Relaxed structures: amorphous Al51Mg49 oxide

A learned potential made each cell by melting and quenching, and DFT then relaxed it at 0 K.

A cell of the glass, with its volume free (Al22Mg21O54), relaxed in r2SCAN+rVV10:
97
Lattice="10.245 0 0 0 10.245 0 0 0 10.245" pbc="T T T"
O 5.929 4.808 0.049
Mg 9.827 2.092 0.19
Mg 10.133 7.803 0.314
O 6.402 0.162 0.521
O 3.616 3.186 0.495
Mg 5.289 8.734 0.673
O 3.61 0.05 0.981
Al 1.786 0.188 1.045
O 1.338 1.846 1.011
O 9.312 6.033 1.06
O 1.608 4.732 1.193
O 4.05 7.429 1.24
Al 7.959 9.519 1.207
Al 5.083 3.877 1.274
O 1.622 7.487 1.257
O 9.099 3.478 1.394
Al 2.257 3.112 1.831
O 6.187 2.597 1.908
O 8.655 0.788 2.04
O 6.764 8.442 2.032
Al 10.197 4.774 2.073
O 9.327 8.615 2.132
Al 7.927 2.465 2.219
Mg 2.961 6.023 2.169
Mg 4.889 1.031 2.257
Mg 8.151 6.914 2.454
Mg 3.099 8.67 2.515
O 4.243 4.608 2.655
O 1.422 9.861 2.661
O 3.429 2.195 2.927
O 0.917 3.527 3.165
Mg 0.631 7.657 3.198
Al 9.877 10.035 3.213
O 9.736 5.879 3.55
O 4.713 9.526 3.577
O 2.504 7.194 3.737
Al 6.335 8.707 3.72
O 8.306 2.965 3.909
Mg 2.156 1.276 4.118
Al 4.046 3.593 4.186
O 0.139 1.135 4.322
Al 10.07 2.811 4.346
O 6.917 7.128 4.269
O 9.927 8.828 4.59
O 7.222 9.721 4.822
O 5.496 2.94 4.977
O 3.971 5.219 5.188
Al 9.39 5.33 5.178
O 2.389 9.97 5.224
O 2.85 2.762 5.283
Al 7.161 3.265 5.257
Al 3.086 6.745 5.308
Al 4.019 9.56 5.257
Mg 8.327 8.162 5.491
O 7.627 4.968 5.597
Mg 5.731 6.126 5.608
O 0.017 3.906 5.72
O 4.343 7.886 5.92
Mg 0.555 10.1 5.896
Mg 2.115 4.311 6.183
Mg 6.71 0.578 6.296
O 1.836 6.25 6.388
O 9.443 6.511 6.448
O 4.765 0.301 6.471
O 7.571 2.288 6.607
Mg 4.19 2.229 6.778
O 0.275 1.404 7.141
O 7.412 7.542 7.172
Al 7.776 5.795 7.251
Al 0.645 7.057 7.368
O 0.693 8.802 7.36
O 5.984 5.395 7.635
Mg 9.145 2.741 7.667
O 2.784 3.404 7.8
Mg 4.68 8.876 7.764
Al 1.495 2.22 8.041
O 6.739 9.958 8.07
O 8.425 4.616 8.332
O 2.536 0.89 8.517
Al 1.657 9.599 8.578
O 5.438 2.09 8.719
Al 7.279 8.415 8.656
Mg 6.747 3.662 8.836
O 3.061 8.56 8.88
O 0.663 6.547 9.037
O 0.498 3.307 9.072
Al 5.232 5.983 9.159
O 5.715 7.733 9.214
Al 6.749 1.017 9.252
O 8.145 2.035 9.37
O 3.501 5.911 9.352
Mg 2.379 4.361 9.519
Mg 9.752 5.036 9.656
Mg 3.867 1.538 9.754
O 8.385 8.635 9.943
Al 2.777 7.326 10.13
O 0.766 9.702 10.076

A cell of the glass, with its volume free (Al22Mg21O54), relaxed in r2SCAN+rVV10:
97
Lattice="10.3309 0 0 0 10.3309 0 0 0 10.3309" pbc="T T T"
O 8.57 1.897 0.114
Al 6.757 8.049 0.123
O 0.697 0.76 0.212
O 2.897 2.495 0.25
O 8.022 6.817 0.232
Al 7.501 3.584 0.352
Mg 1.156 8.833 0.36
Mg 4.624 5.788 0.493
Mg 4.319 9.486 0.471
Al 2.011 3.952 0.626
O 7.201 9.695 0.604
O 6.223 4.78 0.939
O 5.231 7.692 0.924
Al 9.973 1.804 1.161
O 4.528 1.036 1.412
O 2.989 5.156 1.431
O 9.849 8.592 1.408
Mg 2.444 0.998 1.489
O 2.658 9.275 1.453
O 0.647 3.241 1.55
Al 9.001 7.07 1.675
O 8.369 3.96 1.933
Mg 8.433 9.777 2.062
O 10.248 5.988 2.305
Al 9.97 4.308 2.518
O 9.373 1.115 2.625
O 6.406 2.752 2.748
Al 6.624 4.537 2.682
Al 4.886 1.968 2.874
O 7.64 7.224 2.859
Mg 5.586 7.447 3.009
Al 3.452 4.803 3.099
O 3.541 3.075 3.184
Al 2.72 9.224 3.224
O 5.11 5.473 3.297
O 2.122 0.614 3.364
Mg 8.162 2.439 3.576
Mg 0.301 10.143 3.591
O 4.252 8.635 3.728
Mg 0.83 6.721 3.888
O 8.618 9.321 3.929
O 1.312 8.514 3.972
O 9.828 3.708 4.165
O 2.316 5.507 4.252
O 7.338 4.643 4.42
O 4.894 1.247 4.455
Al 7.991 7.748 4.643
Mg 2.964 1.768 4.775
O 9.404 6.551 5.059
O 7.741 1.392 5.197
Al 8.895 4.839 5.198
Mg 5.761 5.465 5.242
O 6.291 7.394 5.204
O 10.323 0.615 5.395
Al 8.681 10.28 5.405
Mg 4.697 8.836 5.576
Al 6.063 1.391 5.725
O 1.99 3.154 5.782
Mg 0.155 2.619 5.917
Al 2.453 4.814 5.885
O 2.88 0.375 6.254
O 4.186 4.945 6.326
O 8.446 8.774 6.285
Al 1.204 0.2 6.627
O 5.759 10.191 6.554
O 9.176 3.912 6.68
O 5.964 2.808 6.752
Mg 9.988 7.571 6.793
O 1.512 5.701 7.119
O 3.875 8.087 7.241
O 0.934 8.944 7.302
Mg 7.065 9.177 7.588
Mg 4.258 0.417 7.722
O 0.602 1.516 7.713
Mg 7.533 3.477 7.679
Al 4.819 3.905 7.678
O 6.355 5.138 7.844
Mg 5.028 6.656 7.806
O 9.125 6.479 8.021
Al 2.471 8.618 8.132
Mg 10.067 4.816 8.253
O 7.964 0.375 8.381
O 3.975 2.438 8.372
Al 2.238 5.834 8.748
O 6.537 7.639 8.726
Mg 2.11 1.715 8.916
O 3.956 5.363 8.947
Al 7.701 6.062 8.893
Mg 9.682 0.854 9.007
O 2.8 10.108 9.036
O 8.336 4.347 9.313
O 5.312 0.274 9.419
O 1.99 7.458 9.386
O 1.258 4.573 9.512
Al 7.028 0.804 9.818
O 6.275 2.507 9.917
Al 4.6 1.905 10.063

A cell of the glass, with its volume free (Al22Mg22O55), relaxed in r2SCAN+rVV10:
99
Lattice="10.2823 0 0 0 10.2823 0 0 0 10.2823" pbc="T T T"
O 9.931 3.711 0.001
Al 5.872 5.277 0.044
Mg 2.784 5.53 0.175
O 6.943 3.782 0.325
Al 4.971 8.006 0.329
Mg 4.265 3.162 0.41
O 7.841 8.627 0.419
O 10.154 0.157 0.822
Mg 4.884 0.66 0.993
Al 8.576 3.953 1
O 2.306 3.078 1.111
Al 10.001 6.648 1.131
O 6.034 6.809 1.078
O 4.419 4.945 1.228
O 6.855 0.667 1.333
O 1.277 5.917 1.298
O 4.381 9.138 1.516
O 8.66 5.569 1.723
O 4.653 2.201 2.129
Mg 8.517 9.797 2.064
Mg 7.561 7.353 2.212
O 9.567 7.981 2.193
Al 0.864 10.115 2.234
O 2.454 0.647 2.285
Mg 6.619 2.386 2.472
O 8.523 3.042 2.51
Mg 1.475 4.643 2.736
Al 2.943 2.315 2.793
Al 3.25 9.386 2.792
O 1.697 8.664 2.924
Al 4.601 5.16 2.967
O 7.276 8.978 3.375
O 9.998 0.328 3.524
Mg 8.164 4.771 3.483
O 3.26 4.19 3.555
O 6.133 4.492 3.636
O 1.3 2.862 3.764
Mg 0.32 7.63 3.779
Mg 9.691 2.324 3.927
O 4.681 6.568 4.038
O 0.729 5.818 4.139
O 7.828 6.58 4.155
Mg 6.002 10.197 4.156
O 4.082 9.589 4.296
O 6.677 1.786 4.401
O 3.549 1.897 4.674
Al 6.236 6.097 4.808
Al 7.793 8.303 4.967
Al 2.608 3.386 5.112
O 8.977 4.016 5.126
Mg 5.52 3.241 5.274
O 9.609 8.511 5.338
Al 10.202 10.194 5.287
Al 0.088 5.08 5.513
Mg 4.357 7.952 5.509
Al 3.416 0.434 5.709
O 6.297 7.581 5.832
O 7.281 9.909 5.791
Al 7.473 1.34 5.947
O 9.325 1.402 5.866
O 1.602 10.254 5.892
O 6.5 4.95 6.196
O 1.245 3.961 6.262
O 3.876 3.978 6.306
Al 8.158 4.676 6.647
O 4.618 9.689 6.656
O 9.453 5.899 6.806
O 6.354 2.23 7.033
O 3.83 6.848 7.098
Mg 10.221 2.623 7.18
O 3.074 1.372 7.322
Mg 2.581 5.177 7.309
Mg 6.391 8.938 7.265
Mg 9.911 7.882 7.416
Mg 5.37 5.725 7.635
Al 1.675 0.263 7.769
Mg 4.403 2.791 7.865
O 8.701 3.612 7.898
O 1.357 6.796 7.906
O 8.064 8.319 7.95
O 0.101 9.737 8.035
Al 2.818 7.673 8.345
Mg 4.282 0.126 8.444
O 2.659 9.376 8.645
Mg 0.05 5.301 8.716
O 0.797 1.694 8.828
Mg 7.218 2.656 8.855
O 1.893 4.363 9.007
O 4.804 4.39 9.037
O 6.716 6.173 8.989
O 8.136 0.9 9.168
Al 9.831 0.418 9.396
Al 7.924 7.402 9.386
O 5.651 9.266 9.398
O 4.782 1.646 9.558
O 9.504 6.714 9.724
O 3.691 7.125 9.793
Al 1.224 3.06 10.004
Al 7.116 10.083 10.087

A cell of the glass, with its volume free (Al22Mg21O54), relaxed in r2SCAN+rVV10:
97
Lattice="10.3135 0 0 0 10.3135 0 0 0 10.3135" pbc="T T T"
O 3.489 0.624 0.023
O 5.044 7.068 0.044
Al 7.701 9.605 0.208
O 6.064 10.075 0.534
O 9.544 4.63 0.659
Mg 8.936 6.48 0.901
Al 0.089 9.286 1.033
O 7.356 2.538 1.14
Al 2.873 9.785 1.134
O 5.164 4.436 1.189
O 2.725 6.126 1.336
O 0.136 7.597 1.412
Mg 3.197 4.102 1.57
O 8.807 9.906 1.551
Mg 0.733 2.069 1.711
Mg 5.679 6.236 1.738
O 1.272 0.026 1.869
Al 5.925 3.092 2.035
Mg 8.481 3.937 2.155
O 7.592 6.107 2.164
Mg 5.372 0.282 2.265
Al 1.445 6.854 2.306
O 4.616 2.07 2.479
O 3.88 9.404 2.45
O 1.961 3.122 2.806
O 9.419 2.159 2.903
Al 8.507 0.622 2.987
O 6.872 3.788 3.316
O 0.703 5.614 3.29
O 6.873 0.503 3.502
O 5.186 6.86 3.546
O 1.73 8.083 3.668
Mg 1.274 10.044 3.924
Mg 7.242 6.609 3.997
Mg 3.798 8.322 4.041
Mg 3.553 2.391 4.095
Al 1.64 4.385 4.125
O 3.441 4.528 4.284
O 9.493 10.286 4.407
Mg 0.347 6.993 4.656
Al 4.533 5.785 4.807
O 8.813 7.534 4.761
Mg 9.605 2.258 4.892
Al 6.534 3.607 4.969
Mg 5.921 0.567 5.236
O 2.22 0.945 5.23
O 5.222 2.489 5.299
O 0.671 3.538 5.311
O 6.204 5.334 5.434
O 4.305 9.708 5.387
Al 8.568 9.101 5.461
O 8.118 3.439 5.709
O 3.804 6.975 5.823
O 6.858 9.259 5.929
O 1.332 5.999 5.956
Al 3.107 0.004 6.623
Mg 1.393 2.186 6.571
Mg 10.177 4.907 6.667
Mg 5.055 8.354 6.682
O 9.769 1.793 6.904
O 6.941 1.345 6.986
Al 2.37 7.004 7.02
Al 8.213 2.523 7.187
Al 6.831 5.514 7.18
O 8.947 9.325 7.222
Mg 4.926 2.553 7.272
O 2.891 3.14 7.449
O 8.556 5.843 7.362
O 3.055 8.682 7.487
Al 7.324 10.039 7.563
O 6.072 6.974 7.704
O 4.186 0.827 7.766
O 1.633 0.42 7.879
O 5.938 4.185 7.875
O 0.871 7.628 7.899
Mg 9.28 7.567 8.092
O 0.614 4.374 8.39
Mg 10.027 0.661 8.52
Al 2.356 4.422 8.52
O 5.906 9.356 8.476
O 2.984 6.081 8.565
Al 1.628 9.031 8.667
O 8.4 3.094 8.854
O 8.055 0.487 9.245
Mg 2.505 1.818 9.167
Al 6.176 7.738 9.23
Al 4.977 0.417 9.376
O 5.645 2.089 9.41
Al 9.952 3.63 9.627
Mg 5.028 3.97 9.615
O 0.145 9.465 9.65
Al 7.331 2.057 9.81
O 7.865 7.908 9.887
O 0.491 2.116 10.036
O 3.046 3.677 9.962
Al 3.29 6.897 10.153
O 2.521 8.492 10.232

A cell of the glass, with its volume free (Al22Mg21O54), relaxed in r2SCAN+rVV10:
97
Lattice="10.4275 0 0 0 10.4275 0 0 0 10.4275" pbc="T T T"
Mg 7.34 6.883 0.054
Al 9.823 9.163 0.194
Al 2.308 4.909 0.381
O 9.107 5.94 0.553
O 5.46 7.214 0.597
O 3.401 9.507 0.604
Al 6.111 0.673 0.734
O 5.577 2.339 0.657
O 4.009 4.74 0.816
O 9.737 2.643 0.886
Al 2.086 0.193 1.118
O 7.822 0.815 1.227
O 8.548 8.335 1.304
O 0.412 10.107 1.26
Al 4.593 8.52 1.406
Mg 3.957 2.899 1.452
Al 0.907 3.019 1.683
O 2.306 1.829 1.841
O 5.733 9.777 1.872
O 1.442 4.843 1.96
Al 9.413 6.826 2.008
Mg 4.959 5.914 2.061
O 0.47 7.703 2.34
Mg 7.645 9.709 2.53
Mg 8.847 1.93 2.68
O 3.771 7.47 2.675
Mg 1.908 6.567 2.888
Al 0.424 9.413 3.01
O 2.145 9.961 3.135
O 4.549 2.571 3.202
O 6.156 5.061 3.193
O 0.096 2.825 3.296
O 9.498 0.171 3.418
O 9.011 5.921 3.523
Mg 3.272 1.241 3.648
Al 5.88 3.421 3.787
O 7.462 2.577 3.912
Mg 0.04 4.554 4.068
Mg 3.454 8.833 4.119
O 7.282 9.689 4.465
O 1.064 6.117 4.648
Mg 7.34 5.375 4.702
O 10.35 8.77 4.706
O 4.337 10.374 4.86
Mg 0.351 1.715 4.973
O 2.308 2.187 5.018
Mg 9.664 7.007 5.053
Al 8.938 10.026 5.093
O 5.947 3.772 5.516
Al 5.936 10.102 5.55
Al 7.449 2.421 5.734
O 2.987 7.848 5.73
O 8.994 1.303 5.823
O 0.338 3.732 5.994
Al 2.095 6.354 6.027
O 7.992 6.616 6.081
Al 2.075 3.468 6.171
O 3.03 4.917 6.194
Mg 1.121 8.829 6.273
Mg 2.821 0.915 6.419
O 1.012 0.254 6.513
O 6.422 1.123 6.514
O 8.112 3.745 6.691
O 6.058 8.747 6.692
O 8.91 9.232 6.746
Mg 4.758 4.294 6.952
Al 7.643 8.078 7.088
Mg 4.482 7.773 7.16
O 1.07 7.072 7.341
Al 9.687 3.549 7.416
Mg 9.75 0.427 7.604
O 2.529 2.663 7.625
O 4.052 0.33 7.658
O 5.259 6.022 7.744
Mg 7.401 5.414 7.807
Al 5.485 1.218 8.023
O 5.313 2.949 8.343
O 10.315 2.199 8.423
O 9.498 4.869 8.518
O 3.273 8.483 8.569
O 7.904 7.309 8.656
Al 1.874 7.535 8.919
Al 1.581 2.215 9.002
Mg 9.734 6.657 8.986
Al 3.663 10.087 9.263
O 7.815 2.561 9.5
O 9.24 10.368 9.488
O 5.528 0.195 9.555
Mg 4.733 5.915 9.644
O 2.557 6.131 9.644
O 2.222 0.733 9.736
O 0.414 8.062 9.715
Al 6.255 3.287 9.776
O 6.705 4.976 9.851
Mg 8.863 4.178 10.236
Al 8.87 1.442 10.298
O 1.641 3.39 10.322

A cell of the glass, with its volume free (Al22Mg21O54), relaxed in r2SCAN+rVV10:
97
Lattice="10.2472 0 0 0 10.2472 0 0 0 10.2472" pbc="T T T"
O 6.485 2.363 0.129
O 7.035 5.019 0.139
Mg 8.627 2.633 0.274
O 0.673 10.142 0.438
Mg 0.442 4.796 0.594
Al 5.019 8.808 0.786
Mg 8.046 6.804 0.87
O 6.067 7.376 0.912
O 0.537 2.721 1.075
Mg 2.494 7.044 1.074
O 9.311 8.352 1.112
O 2.386 4.958 1.279
Mg 6.027 0.975 1.373
Mg 6.39 3.801 1.502
O 9.554 5.889 1.846
O 8.045 0.503 1.879
Al 9.729 9.954 1.947
O 8.22 3.361 2.169
O 5.359 9.654 2.298
Al 5.571 6.612 2.502
O 3.962 7.241 2.52
O 5.269 4.874 2.723
O 1.478 7.745 2.663
Al 1.01 2.453 2.794
O 0.481 0.793 2.944
Al 10.029 7.322 2.855
Al 7.853 1.878 3.003
O 6.066 2.13 3.032
Mg 3.232 4.692 3.032
Mg 7.295 9.12 3.197
O 7.096 7.089 3.286
O 2.676 2.773 3.444
Mg 9.027 4.731 3.371
O 9.282 8.879 3.461
Al 2.807 7.56 3.837
O 0.217 3.543 3.926
Mg 4.772 0.145 4.036
Mg 5.842 3.734 4.223
O 8.576 1.383 4.449
O 9.925 6.334 4.405
O 2.679 5.917 4.567
Mg 10.206 10.071 4.701
O 3.455 8.94 4.804
O 7.466 4.804 4.853
O 6.503 9.841 4.861
Al 7.148 6.582 5.023
Al 2.644 2.288 5.182
Mg 0.984 4.933 5.273
O 1.553 0.876 5.432
O 4.125 1.334 5.5
Mg 10.136 2.25 5.492
O 5.502 6.885 5.47
O 4.632 3.931 5.764
O 0.888 8.59 5.752
Al 7.582 0.676 5.852
Al 9.967 7.281 5.935
O 6.805 2.358 6.012
Al 2.325 9.618 6.025
Mg 4.012 5.778 6.084
O 8.199 7.507 6.138
O 1.779 3.384 6.23
Mg 5.624 8.697 6.28
Al 7.733 3.858 6.353
O 9.278 0.554 6.465
Al 5.102 2.403 6.45
O 9.371 3.577 6.599
O 0.434 6.061 6.987
O 6.828 10.108 7.401
O 3.072 6.748 7.611
O 3.231 9.624 7.612
O 7.017 4.571 7.779
Mg 0.543 3.498 7.91
Mg 7.798 8.315 7.951
O 5.204 1.99 8.138
O 5.54 7.824 8.147
Al 9.599 0.544 8.16
Al 1.558 6.203 8.304
Al 3.82 8.12 8.396
O 9.616 9.069 8.461
O 0.715 1.594 8.563
Mg 3.812 0.834 8.917
Al 6.59 0.926 8.881
O 1.732 4.593 9.015
Al 8.168 5.156 9
O 8.313 1.242 9.122
Mg 5.853 3.635 9.072
O 8.181 6.87 9.14
O 9.446 4.105 9.439
Mg 5.776 6.339 9.461
O 4.48 4.801 9.625
O 1.126 7.136 9.763
Al 0.088 8.55 9.936
O 5.443 10.212 9.941
O 2.93 2.182 10.097
Al 3.005 4.045 10.095
Al 1.255 1.53 10.226
O 3.609 8.238 10.152
